Relaxed crystal structures

Ag3SnF7 (Cm), relaxed in r2SCAN:
{"group": "Cm", "cell": {"a": 7.938, "b": 7.88, "c": 5.924, "beta": 122.01}, "sites": [["Ag", "2a", 0, 0, 0], ["Ag", "4b", 0.0089, 0.2474, 0.3945], ["Sn", "2a", 0.4778, 0, 0.8681], ["F", "2a", 0.2139, 0, 0.4925], ["F", "2a", 0.3206, 0, 0.0376], ["F", "2a", 0.637, 0, 0.7001], ["F", "4b", 0.1776, 0.3436, 0.1706], ["F", "4b", 0.4043, 0.2462, 0.7338]]}

AgSnTeI (P3m1), relaxed in r2SCAN:
{"group": "P3m1", "cell": {"a": 4.595, "c": 7.526}, "sites": [["Sn", "1a", 0, 0, 0], ["Te", "1b", "1/3", "2/3", 0.2298], ["Ag", "1c", "2/3", "1/3", 0.3593], ["I", "1c", "2/3", "1/3", 0.7427]]}

AgSnSeI (P3m1), relaxed in r2SCAN:
{"group": "P3m1", "cell": {"a": 4.402, "c": 7.432}, "sites": [["Sn", "1a", 0, 0, 0], ["Se", "1b", "1/3", "2/3", 0.2098], ["Ag", "1c", "2/3", "1/3", 0.3368], ["I", "1c", "2/3", "1/3", 0.7229]]}

Ag2SnTeI2 (R3m), relaxed in r2SCAN:
{"group": "R3m", "cell": {"a": 4.612, "c": 33.986}, "sites": [["Sn", "3a", 0, 0, 0], ["Te", "3a", 0, 0, 0.3839], ["Ag", "3a", 0, 0, 0.7459], ["I", "3a", 0, 0, 0.8307], ["Ag", "3a", 0, 0, 0.5257], ["I", "3a", 0, 0, 0.6097]]}

AgSnSeI (P3m1), relaxed in r2SCAN:
{"group": "P3m1", "cell": {"a": 4.358, "c": 7.878}, "sites": [["Sn", "1a", 0, 0, 0], ["I", "1b", "1/3", "2/3", 0.3306], ["Ag", "1c", "2/3", "1/3", 0.5061], ["Se", "1c", "2/3", "1/3", 0.8329]]}

AgSn2Se2I (R3m), relaxed in r2SCANh:
{"group": "R3m", "cell": {"a": 4.275, "c": 35.338}, "sites": [["I", "3a", 0, 0, 0.3333], ["Ag", "3a", 0, 0, 0.7082], ["Se", "3a", 0, 0, 0.7809], ["Sn", "3a", 0, 0, 0.1527], ["Se", "3a", 0, 0, 0.5522], ["Sn", "3a", 0, 0, 0.9254]]}

AgBiSnS3 (Pmn21), relaxed in r2SCAN:
{"group": "Pmn2_1", "cell": {"a": 7.722, "b": 8.877, "c": 9.643}, "sites": [["Sn", "2a", 0, 0.0702, 0.995], ["Sn", "2a", 0, 0.4849, 0.6423], ["Bi", "2a", 0, 0.9255, 0.5223], ["Bi", "2a", 0, 0.4987, 0.126], ["Ag", "4b", 0.2381, 0.2664, 0.4023], ["S", "2a", 0, 0.2324, 0.2226], ["S", "2a", 0, 0.7587, 0.7382], ["S", "4b", 0.2527, 0.093, 0.6067], ["S", "4b", 0.244, 0.5528, 0.46]]}

AgSnSbSe3 (Pmn21), relaxed in r2SCAN:
{"group": "Pmn2_1", "cell": {"a": 7.871, "b": 9.183, "c": 10.009}, "sites": [["Sn", "2a", 0, 0.0494, 0.993], ["Sn", "2a", 0, 0.5008, 0.6324], ["Sb", "2a", 0, 0.9446, 0.5353], ["Sb", "2a", 0, 0.4797, 0.1121], ["Ag", "4b", 0.2296, 0.2826, 0.4054], ["Se", "2a", 0, 0.2251, 0.2189], ["Se", "2a", 0, 0.7751, 0.7427], ["Se", "4b", 0.2479, 0.1125, 0.6155], ["Se", "4b", 0.2504, 0.5696, 0.4465]]}

AgBiSnS3 (Pmc21), relaxed in r2SCAN:
{"group": "Pmc2_1", "cell": {"a": 7.767, "b": 9.009, "c": 9.36}, "sites": [["Sn", "2a", 0, 0.0728, 0.995], ["Sn", "2b", 0.5, 0.5117, 0.1279], ["Bi", "2b", 0.5, 0.0693, 0.0042], ["Bi", "2a", 0, 0.4987, 0.1302], ["Ag", "4c", 0.2519, 0.265, 0.401], ["S", "2a", 0, 0.2336, 0.2257], ["S", "2b", 0.5, 0.2418, 0.2223], ["S", "4c", 0.2507, 0.912, 0.1062], ["S", "4c", 0.2471, 0.4503, 0.949]]}

AgBiSnS3 (Cmc21), relaxed in r2SCAN:
{"group": "Cmc2_1", "cell": {"a": 7.745, "b": 17.66, "c": 9.618}, "sites": [["Sn", "4a", 0, 0.0329, 0.995], ["Sn", "4a", 0, 0.7573, 0.1295], ["Bi", "4a", 0, 0.5356, 0.0075], ["Bi", "4a", 0, 0.2491, 0.1177], ["Ag", "8b", 0.2459, 0.134, 0.393], ["S", "4a", 0, 0.1158, 0.2199], ["S", "4a", 0, 0.62, 0.2245], ["S", "8b", 0.2535, 0.9516, 0.1011], ["S", "8b", 0.2539, 0.2219, 0.95]]}
